Relaxed structures: F-43m InSb(100) on Fm-3m NaI(100)

2 cells of InSb(100) on 2 of NaI(100), with [001] along [001]; the film is strained by −2.2% and −2.2% in the plane and +2.6% along its normal. The learned potential PET-MAD placed the film on the substrate, for up to three pairs of terminations. DFT then relaxed up to 6 Å on each side of the interface, with the rest of the substrate held and the rest of the film rigid, and the same atoms of each slab alone.

The interface (12 I, 14 In, 12 Na and 14 Sb atoms), relaxed in r2SCAN+rVV10:
52
Lattice="4.512 4.512 0 -4.512 4.512 0 0 0 53.76" pbc="T T F"
I -4.506 4.511 7.237
I 0.006 4.511 7.237
Na -2.249 2.256 7.41
Na -2.249 6.768 7.41
Na -4.5 4.517 10.447
Na 0.012 4.517 10.447
I -2.253 2.257 10.512
I -2.253 6.769 10.512
I 0 0 13.669
Na -2.256 2.256 13.669
Na 2.256 2.256 13.669
I 0 4.512 13.669
Na 0 0 16.86
I -2.256 2.256 16.86
I 2.256 2.256 16.86
Na 0 4.512 16.86
Na -2.25 2.306 20.048
I 0.051 4.507 20.031
I 4.472 4.507 20.032
Na -2.25 6.708 20.048
I -2.247 2.384 23.248
Na 0.184 4.501 23.169
Na 4.347 4.502 23.172
I -2.246 6.619 23.248
In -2.241 4.499 25.929
Sb 0.445 4.499 26.386
Sb 4.098 4.499 26.387
In 0.019 2.242 28.095
In 0.019 6.754 28.096
Sb -2.237 2.257 29.776
Sb -2.237 6.738 29.776
In -2.236 4.498 31.442
In 2.275 4.498 31.442
Sb -4.492 4.498 33.117
Sb 0.02 4.498 33.117
In 0.02 2.242 34.792
In 0.02 6.754 34.792
Sb -2.236 2.242 36.467
Sb -2.236 6.754 36.467
In -2.236 4.498 38.142
In 2.275 4.498 38.142
Sb -4.492 4.498 39.817
Sb 0.02 4.498 39.817
In 0.02 2.242 41.492
In 0.02 6.754 41.492
Sb -2.219 6.755 43.147
Sb 2.26 6.755 43.149
In -2.236 4.501 44.853
In 2.269 4.499 44.853
Sb 0.017 0.427 46.581
Sb 0.019 4.081 46.593
In 0.022 6.768 46.587

The strained slab of F-43m InSb(100) alone (14 In and 14 Sb atoms), relaxed in r2SCAN+rVV10:
28
Lattice="4.512 4.512 0 -4.512 4.512 0 0 0 33.6" pbc="T T F"
In -2.223 4.496 6.53
Sb 0.459 4.498 6.667
Sb 4.118 4.498 6.668
In 0.028 2.242 8.428
In 0.027 6.754 8.429
Sb -2.229 2.254 10.119
Sb -2.23 6.744 10.119
In -2.235 4.499 11.78
In 2.277 4.499 11.78
Sb -4.491 4.499 13.455
Sb 0.021 4.499 13.455
In 0.021 2.243 15.13
In 0.021 6.755 15.13
Sb -2.235 2.243 16.805
Sb -2.235 6.755 16.805
In -2.235 4.499 18.48
In 2.277 4.499 18.48
Sb -4.491 4.499 20.155
Sb 0.021 4.499 20.155
In 0.021 2.243 21.83
In 0.021 6.755 21.83
Sb -2.217 6.757 23.485
Sb 2.261 6.757 23.487
In -2.235 4.503 25.191
In 2.27 4.501 25.192
Sb 0.018 0.429 26.919
Sb 0.02 4.083 26.931
In 0.024 6.769 26.925

The interface (12 I, 14 In, 12 Na and 14 Sb atoms), relaxed in r2SCAN+rVV10:
52
Lattice="4.512 4.512 0 -4.512 4.512 0 0 0 56" pbc="T T F"
I -4.506 4.511 7.165
I 0.006 4.511 7.165
Na -2.249 2.256 7.338
Na -2.249 6.768 7.338
I -2.253 2.257 10.441
Na -4.5 4.517 10.375
Na 0.012 4.517 10.375
I -2.253 6.769 10.441
I 0 0 13.598
Na -2.256 2.256 13.598
Na 2.256 2.256 13.598
I 0 4.512 13.598
Na 0 0 16.788
I -2.256 2.256 16.788
I 2.256 2.256 16.788
Na 0 4.512 16.788
I -4.479 4.513 19.95
Na -2.224 6.773 19.923
I 0.016 4.496 19.994
Na 2.269 6.751 20.034
Na -4.443 4.521 23.078
I -2.164 6.747 23.071
Na 0.024 4.445 23.205
I 2.297 6.697 23.286
Sb -3.727 4.236 26.224
In 2.397 3.41 26.251
In 1.368 6.127 27.333
Sb -1.181 5.642 28.313
Sb -0.536 1.032 28.404
In -0.712 3.468 30.055
In -0.746 7.78 30.097
Sb -2.988 3.305 31.757
Sb 1.524 3.305 31.757
In -2.988 5.561 33.432
In 1.524 5.561 33.432
Sb -0.732 1.049 35.107
Sb -0.732 5.561 35.107
In -0.732 3.305 36.782
In -0.732 7.817 36.782
Sb -2.988 3.305 38.457
Sb 1.524 3.305 38.457
In -2.988 5.561 40.132
In 1.524 5.561 40.132
Sb -0.732 1.049 41.807
Sb -0.732 5.561 41.807
In -0.735 3.283 43.475
In -0.736 7.839 43.471
Sb -2.994 3.325 45.17
Sb 1.524 3.317 45.172
In 0.967 5.581 46.746
In -2.459 5.579 46.762
Sb -0.739 5.491 48.888

The strained slab of F-43m InSb(100) alone (14 In and 14 Sb atoms), relaxed in r2SCAN+rVV10:
28
Lattice="4.512 4.512 0 -4.512 4.512 0 0 0 38.4" pbc="T T F"
Sb -2.918 3.268 7.08
In -2.981 4.968 9.202
In 1.53 6.079 9.201
Sb -0.723 1.014 10.811
Sb -0.726 5.534 10.812
In -0.705 3.275 12.5
In -0.732 7.787 12.505
Sb -2.975 3.275 14.171
Sb 1.537 3.275 14.171
In -2.975 5.531 15.846
In 1.537 5.531 15.846
Sb -0.719 1.019 17.521
Sb -0.719 5.531 17.521
In -0.719 3.275 19.196
In -0.719 7.787 19.196
Sb -2.975 3.275 20.871
Sb 1.537 3.275 20.871
In -2.975 5.531 22.546
In 1.537 5.531 22.546
Sb -0.719 1.019 24.221
Sb -0.719 5.531 24.221
In -0.722 3.253 25.889
In -0.723 7.809 25.885
Sb -2.981 3.295 27.584
Sb 1.538 3.287 27.586
In -2.446 5.549 29.176
In 0.98 5.551 29.16
Sb -0.726 5.461 31.302
